Relaxed structures: I41/amd Sn(101) on P-62m TaN(11-20)

4 cells of Sn(101) on 3 of TaN(11-20), with [1-1-1] along [0001]; the film is strained by +3.3% and −2.2% in the plane and −0.2% along its normal. The learned potential PET-MAD placed the film on the substrate, for up to three pairs of terminations. DFT then relaxed up to 6 Å on each side of the interface, with the rest of the substrate held and the rest of the film rigid, and the same atoms of each slab alone.

The strained slab of I41/amd Sn(101) alone (Sn40), relaxed in r2SCAN+rVV10:
40
Lattice="-8.7149 0 0 -2.905 -8.9941 0 0 0 25.6" pbc="T T F"
Sn -5.493 -6.951 6.986
Sn -9.906 -6.879 7.202
Sn -6.351 -2.382 7.287
Sn -2.006 -2.382 7.282
Sn -7.595 -5.078 7.849
Sn -3.364 -5.021 7.833
Sn -8.478 -0.437 7.803
Sn -4.11 -0.428 7.847
Sn -4.433 -7.911 9.696
Sn -9.412 -3.521 9.713
Sn -8.751 -7.937 9.782
Sn -5.079 -3.465 9.76
Sn -6.627 -5.968 10.538
Sn -2.279 -5.99 10.49
Sn -7.352 -1.467 10.454
Sn -2.943 -1.472 10.466
Sn -7.616 -8.967 12.486
Sn -3.259 -8.967 12.486
Sn -8.342 -4.47 12.486
Sn -3.985 -4.47 12.486
Sn -9.808 -7.006 13.272
Sn -5.45 -7.006 13.272
Sn -6.176 -2.509 13.272
Sn -1.819 -2.509 13.272
Sn -7.211 -5.545 15.293
Sn -2.854 -5.545 15.293
Sn -7.937 -1.048 15.293
Sn -3.58 -1.048 15.293
Sn -8.684 -8.079 16.072
Sn -4.327 -8.079 16.072
Sn -9.411 -3.582 16.072
Sn -5.053 -3.582 16.072
Sn -10.493 -6.517 18.012
Sn -6.136 -6.517 18.012
Sn -6.862 -2.02 18.012
Sn -2.505 -2.02 18.012
Sn -8.277 -4.599 18.715
Sn -3.92 -4.599 18.715
Sn -4.646 -0.102 18.715
Sn -0.288 -0.102 18.715
